Relaxed structures: Fm-3m MgO(100) on I4/m CsAgO(110)

10 cells of MgO(100) on 2 of CsAgO(110), with [011] along [001]; the film is strained by +3.9% and −3.3% in the plane and −0.1% along its normal. The learned potential PET-MAD placed the film on the substrate, for up to three pairs of terminations. DFT then relaxed up to 6 Å on each side of the interface, with the rest of the substrate held and the rest of the film rigid, and the same atoms of each slab alone.

The interface (24 Ag, 24 Cs, 90 Mg and 114 O atoms), relaxed in r2SCAN+rVV10:
252
Lattice="6.1491 0 0 0 14.312 0 0 0 51.84" pbc="T T F"
Cs 0.004 2.293 6.702
Cs 3.081 4.882 6.712
Cs 3.078 9.449 6.702
Cs 0.007 12.038 6.712
Ag 3.078 0.006 7.059
O 3.072 2.062 7.079
O 0.007 5.109 7.087
Ag 0.004 7.162 7.059
O 6.146 9.218 7.079
O 3.081 12.265 7.087
Ag 3.077 2.072 9.12
Ag 0 5.104 9.13
Ag 0.002 9.229 9.12
Ag 3.074 12.26 9.13
Ag 3.075 0.007 11.176
O 3.075 2.054 11.165
O 0 5.117 11.18
Ag 0 7.163 11.176
O 0 9.21 11.165
O 3.075 12.273 11.18
Cs 0 2.168 11.285
Cs 3.075 4.997 11.294
Cs 3.075 9.324 11.285
Cs 0 12.153 11.294
Cs 3.075 2.159 14.114
Cs 0 4.988 14.123
Cs 0 9.315 14.114
Cs 3.075 12.144 14.123
O 0 2.039 14.228
O 3.075 5.102 14.243
Ag 3.075 7.149 14.232
O 3.075 9.195 14.228
O 0 12.258 14.243
Ag 0 14.305 14.232
Ag 0 2.05 16.275
Ag 3.075 5.106 16.29
Ag 3.075 9.206 16.275
Ag 0 12.262 16.29
Ag 0 0.007 18.332
O 0 2.054 18.321
O 3.075 5.117 18.336
Ag 3.075 7.163 18.332
O 3.075 9.21 18.321
O 0 12.273 18.336
Cs 3.075 2.168 18.441
Cs 0 4.997 18.45
Cs 0 9.324 18.441
Cs 3.075 12.153 18.45
Cs 0 2.159 21.271
Cs 3.075 4.988 21.279
O 0 9.132 21.299
Cs 3.075 9.315 21.271
Cs 0 12.144 21.279
O 3.077 12.325 21.301
Ag 3.075 0.056 21.428
Ag 0.001 7.089 21.427
O 3.072 2.095 21.573
O 0 5.05 21.573
Ag 6.134 9.171 23.347
Ag 3.061 12.282 23.348
Ag 3.06 2.02 23.628
Ag 6.13 5.121 23.629
O 6.119 9.241 25.364
O 3.045 12.209 25.364
Cs 6.13 2.157 25.484
Cs 3.047 4.977 25.488
Ag 6.118 7.206 25.547
Cs 3.05 9.35 25.46
Cs 6.127 12.099 25.459
Ag 3.048 14.244 25.546
O 3.046 2.003 25.722
O 6.114 5.135 25.722
Mg 3.038 2.12 28.005
Mg 6.11 5.016 28.003
O 1.468 0.698 28.348
O 1.499 3.568 28.288
O 4.573 3.569 28.29
O 1.528 6.439 28.35
O 4.542 6.439 28.349
O 4.603 0.698 28.351
Mg 6.11 7.871 28.398
O 1.524 9.302 28.412
O 4.547 9.302 28.411
O 1.472 12.146 28.41
O 4.598 12.146 28.412
Mg 3.035 13.577 28.398
Mg 6.109 2.152 28.525
Mg 3.035 4.984 28.526
Mg 3.035 7.851 28.509
Mg 6.109 10.692 28.493
Mg 3.035 10.756 28.493
Mg 6.109 13.597 28.509
Mg 1.536 0.731 30.489
Mg 4.534 0.731 30.489
O 3.035 2.149 30.499
O 6.11 2.138 30.509
Mg 1.498 3.568 30.465
Mg 4.573 3.568 30.465
O 3.035 4.998 30.509
O 6.11 4.987 30.5
Mg 1.46 6.405 30.489
Mg 4.611 6.405 30.489
O 3.035 7.85 30.528
O 6.11 7.861 30.494
Mg 1.5 9.284 30.529
Mg 4.57 9.284 30.529
O 3.035 10.729 30.534
O 6.11 10.719 30.534
Mg 1.495 12.164 30.529
Mg 4.574 12.164 30.529
O 3.035 13.587 30.494
O 6.11 13.598 30.528
O 1.5 0.708 32.598
O 4.57 0.708 32.598
Mg 3.035 2.148 32.593
Mg 6.109 2.142 32.599
O 1.498 3.568 32.597
O 4.572 3.568 32.597
Mg 3.035 4.994 32.599
Mg 6.109 4.988 32.593
O 1.495 6.428 32.598
O 4.575 6.428 32.598
Mg 3.035 7.847 32.604
Mg 6.109 7.852 32.607
O 1.497 9.29 32.606
O 4.573 9.29 32.606
Mg 3.035 10.724 32.614
Mg 6.109 10.724 32.614
O 1.498 12.158 32.607
O 4.571 12.158 32.606
Mg 3.034 13.596 32.607
Mg 6.109 13.601 32.604
Mg 1.498 0.706 34.696
Mg 4.572 0.706 34.696
O 3.035 2.137 34.696
O 6.109 2.137 34.696
Mg 1.498 3.568 34.696
Mg 4.572 3.568 34.696
O 3.035 4.999 34.696
O 6.109 4.999 34.696
Mg 1.498 6.43 34.696
Mg 4.572 6.43 34.696
O 3.035 7.862 34.696
O 6.109 7.862 34.696
Mg 1.498 9.293 34.696
Mg 4.572 9.293 34.696
O 3.035 10.724 34.696
O 6.109 10.724 34.696
Mg 1.498 12.155 34.696
Mg 4.572 12.155 34.696
O 3.035 13.586 34.696
O 6.109 13.586 34.696
O 1.498 0.706 36.786
O 4.572 0.706 36.786
Mg 3.035 2.137 36.786
Mg 6.109 2.137 36.786
O 1.498 3.568 36.786
O 4.572 3.568 36.786
Mg 3.035 4.999 36.786
Mg 6.109 4.999 36.786
O 1.498 6.43 36.786
O 4.572 6.43 36.786
Mg 3.035 7.862 36.786
Mg 6.109 7.862 36.786
O 1.498 9.293 36.786
O 4.572 9.293 36.786
Mg 3.035 10.724 36.786
Mg 6.109 10.724 36.786
O 1.498 12.155 36.786
O 4.572 12.155 36.786
Mg 3.035 13.586 36.786
Mg 6.109 13.586 36.786
Mg 1.498 0.706 38.876
Mg 4.572 0.706 38.876
O 3.035 2.137 38.876
O 6.109 2.137 38.876
Mg 1.498 3.568 38.876
Mg 4.572 3.568 38.876
O 3.035 4.999 38.876
O 6.109 4.999 38.876
Mg 1.498 6.43 38.876
Mg 4.572 6.43 38.876
O 3.035 7.862 38.876
O 6.109 7.862 38.876
Mg 1.498 9.293 38.876
Mg 4.572 9.293 38.876
O 3.035 10.724 38.876
O 6.109 10.724 38.876
Mg 1.498 12.155 38.876
Mg 4.572 12.155 38.876
O 3.035 13.586 38.876
O 6.109 13.586 38.876
O 1.496 0.705 40.951
O 4.571 0.705 40.951
Mg 3.032 2.136 40.968
Mg 6.107 2.136 40.968
O 1.496 3.568 40.951
O 4.571 3.568 40.951
Mg 3.032 4.999 40.968
Mg 6.107 4.999 40.968
O 1.496 6.43 40.951
O 4.571 6.43 40.951
Mg 3.032 7.861 40.968
Mg 6.107 7.861 40.968
O 1.496 9.293 40.951
O 4.571 9.293 40.951
Mg 3.032 10.724 40.968
Mg 6.107 10.724 40.968
O 1.496 12.155 40.951
O 4.571 12.155 40.951
Mg 3.032 13.586 40.968
Mg 6.107 13.586 40.968
O 3.032 2.136 43.038
O 6.107 2.136 43.038
O 3.032 4.999 43.038
O 6.107 4.999 43.038
O 3.032 7.861 43.038
O 6.107 7.861 43.038
O 3.032 10.724 43.038
O 6.107 10.724 43.038
O 3.032 13.586 43.038
O 6.107 13.586 43.038
Mg 1.495 0.706 43.056
Mg 4.57 0.706 43.056
Mg 1.495 3.568 43.056
Mg 4.57 3.568 43.056
Mg 1.495 6.43 43.056
Mg 4.57 6.43 43.056
Mg 1.495 9.293 43.056
Mg 4.57 9.293 43.056
Mg 1.495 12.155 43.056
Mg 4.57 12.155 43.056
Mg 3.032 2.137 45.136
Mg 6.107 2.137 45.136
Mg 3.032 4.999 45.136
Mg 6.107 4.999 45.136
Mg 3.032 7.862 45.136
Mg 6.107 7.862 45.136
Mg 3.032 10.724 45.136
Mg 6.107 10.724 45.136
Mg 3.032 13.586 45.136
Mg 6.107 13.586 45.136
O 1.496 0.706 45.154
O 4.571 0.706 45.154
O 1.496 3.568 45.154
O 4.571 3.568 45.154
O 1.496 6.431 45.154
O 4.571 6.431 45.154
O 1.496 9.293 45.154
O 4.571 9.293 45.154
O 1.496 12.155 45.154
O 4.571 12.155 45.154

The strained slab of Fm-3m MgO(100) alone (90 Mg and 90 O atoms), relaxed in r2SCAN+rVV10:
180
Lattice="6.1491 0 0 0 14.312 0 0 0 30.24" pbc="T T F"
O 1.497 0.706 6.725
O 4.572 0.706 6.725
O 1.497 3.568 6.725
O 4.572 3.568 6.725
O 1.497 6.43 6.725
O 4.572 6.43 6.725
O 1.497 9.293 6.725
O 4.572 9.293 6.725
O 1.497 12.155 6.725
O 4.572 12.155 6.725
Mg 3.034 2.137 6.766
Mg 6.109 2.137 6.766
Mg 3.034 4.999 6.766
Mg 6.109 4.999 6.766
Mg 3.034 7.862 6.766
Mg 6.109 7.862 6.766
Mg 3.034 10.724 6.766
Mg 6.109 10.724 6.766
Mg 3.034 13.586 6.766
Mg 6.109 13.586 6.766
Mg 1.497 0.706 8.838
Mg 4.572 0.706 8.838
O 3.034 2.137 8.845
O 6.109 2.137 8.845
Mg 1.497 3.568 8.838
Mg 4.572 3.568 8.838
O 3.034 4.999 8.845
O 6.109 4.999 8.845
Mg 1.497 6.43 8.838
Mg 4.572 6.43 8.838
O 3.034 7.862 8.845
O 6.109 7.862 8.845
Mg 1.497 9.293 8.838
Mg 4.572 9.293 8.838
O 3.034 10.724 8.845
O 6.109 10.724 8.845
Mg 1.497 12.155 8.838
Mg 4.572 12.155 8.838
O 3.034 13.586 8.845
O 6.109 13.586 8.845
O 1.497 0.706 10.936
O 4.572 0.706 10.936
Mg 3.034 2.137 10.937
Mg 6.109 2.137 10.937
O 1.497 3.568 10.936
O 4.572 3.568 10.936
Mg 3.034 4.999 10.937
Mg 6.109 4.999 10.937
O 1.497 6.43 10.936
O 4.572 6.43 10.936
Mg 3.034 7.862 10.937
Mg 6.109 7.862 10.937
O 1.497 9.293 10.936
O 4.572 9.293 10.936
Mg 3.034 10.724 10.937
Mg 6.109 10.724 10.937
O 1.497 12.155 10.936
O 4.572 12.155 10.936
Mg 3.034 13.586 10.937
Mg 6.109 13.586 10.937
Mg 1.497 0.706 13.03
Mg 4.572 0.706 13.03
O 3.035 2.137 13.03
O 6.109 2.137 13.03
Mg 1.497 3.568 13.03
Mg 4.572 3.568 13.03
O 3.035 4.999 13.03
O 6.109 4.999 13.03
Mg 1.497 6.43 13.03
Mg 4.572 6.43 13.03
O 3.035 7.862 13.03
O 6.109 7.862 13.03
Mg 1.497 9.293 13.03
Mg 4.572 9.293 13.03
O 3.035 10.724 13.03
O 6.109 10.724 13.03
Mg 1.497 12.155 13.03
Mg 4.572 12.155 13.03
O 3.035 13.586 13.03
O 6.109 13.586 13.03
O 1.497 0.706 15.12
O 4.572 0.706 15.12
Mg 3.035 2.137 15.12
Mg 6.109 2.137 15.12
O 1.497 3.568 15.12
O 4.572 3.568 15.12
Mg 3.035 4.999 15.12
Mg 6.109 4.999 15.12
O 1.497 6.43 15.12
O 4.572 6.43 15.12
Mg 3.035 7.862 15.12
Mg 6.109 7.862 15.12
O 1.497 9.293 15.12
O 4.572 9.293 15.12
Mg 3.035 10.724 15.12
Mg 6.109 10.724 15.12
O 1.497 12.155 15.12
O 4.572 12.155 15.12
Mg 3.035 13.586 15.12
Mg 6.109 13.586 15.12
Mg 1.497 0.706 17.21
Mg 4.572 0.706 17.21
O 3.035 2.137 17.21
O 6.109 2.137 17.21
Mg 1.497 3.568 17.21
Mg 4.572 3.568 17.21
O 3.035 4.999 17.21
O 6.109 4.999 17.21
Mg 1.497 6.43 17.21
Mg 4.572 6.43 17.21
O 3.035 7.862 17.21
O 6.109 7.862 17.21
Mg 1.497 9.293 17.21
Mg 4.572 9.293 17.21
O 3.035 10.724 17.21
O 6.109 10.724 17.21
Mg 1.497 12.155 17.21
Mg 4.572 12.155 17.21
O 3.035 13.586 17.21
O 6.109 13.586 17.21
O 1.496 0.705 19.286
O 4.57 0.705 19.286
Mg 3.032 2.136 19.302
Mg 6.107 2.136 19.302
O 1.496 3.568 19.286
O 4.57 3.568 19.286
Mg 3.032 4.999 19.302
Mg 6.107 4.999 19.302
O 1.496 6.43 19.286
O 4.57 6.43 19.286
Mg 3.032 7.861 19.302
Mg 6.107 7.861 19.302
O 1.496 9.293 19.286
O 4.57 9.293 19.286
Mg 3.032 10.724 19.302
Mg 6.107 10.724 19.302
O 1.496 12.155 19.286
O 4.57 12.155 19.286
Mg 3.032 13.586 19.302
Mg 6.107 13.586 19.302
Mg 1.495 0.706 21.39
Mg 4.569 0.706 21.39
O 3.032 2.136 21.372
O 6.107 2.136 21.372
Mg 1.495 3.568 21.39
Mg 4.569 3.568 21.39
O 3.032 4.999 21.372
O 6.107 4.999 21.372
Mg 1.495 6.43 21.39
Mg 4.569 6.43 21.39
O 3.032 7.861 21.372
O 6.107 7.861 21.372
Mg 1.495 9.293 21.39
Mg 4.569 9.293 21.39
O 3.032 10.724 21.372
O 6.107 10.724 21.372
Mg 1.495 12.155 21.39
Mg 4.569 12.155 21.39
O 3.032 13.586 21.372
O 6.107 13.586 21.372
O 1.496 0.706 23.488
O 4.57 0.706 23.488
Mg 3.032 2.137 23.471
Mg 6.107 2.137 23.471
O 1.496 3.568 23.488
O 4.57 3.568 23.488
Mg 3.032 4.999 23.471
Mg 6.107 4.999 23.471
O 1.496 6.431 23.488
O 4.57 6.431 23.488
Mg 3.032 7.862 23.471
Mg 6.107 7.862 23.471
O 1.496 9.293 23.488
O 4.57 9.293 23.488
Mg 3.032 10.724 23.471
Mg 6.107 10.724 23.471
O 1.496 12.155 23.488
O 4.57 12.155 23.488
Mg 3.032 13.586 23.471
Mg 6.107 13.586 23.471
